Relaxed point defects in ErPt3 (Pm-3m)

Each is one defect in a periodic cell, named by the atoms that it adds and removes. Nearby atoms may have rearranged, and its site needn't be the most stable one. Unless it was free, the lattice is the bulk crystal's, which may come from another functional.

One interstitial C atom (CEr4Pt12), relaxed in r2SCAN with the lattice free:
17
Lattice="-4.1078 -4.1078 -4.1078 -4.1078 -4.1078 4.1078 -4.1078 4.1078 4.1078" pbc="T T T"
Pt -6.142 -4.092 -2.029
Pt -4.138 -2.038 -2.029
Er -8.196 -4.092 0.025
Pt -6.142 -2.038 0.025
Er -8.196 0.016 0.025
Er -4.088 0.016 0.025
Pt -10.249 -4.092 2.079
Pt -6.142 -4.042 2.079
Pt -8.196 -2.038 2.079
Pt -4.088 -2.038 2.079
Pt -6.142 -0.035 2.079
C -6.142 2.069 2.079
Pt -4.038 2.069 2.079
Pt -10.249 -2.038 4.082
Pt -6.142 -2.038 4.133
Er -8.196 0.016 4.133
Pt -6.142 2.069 4.183
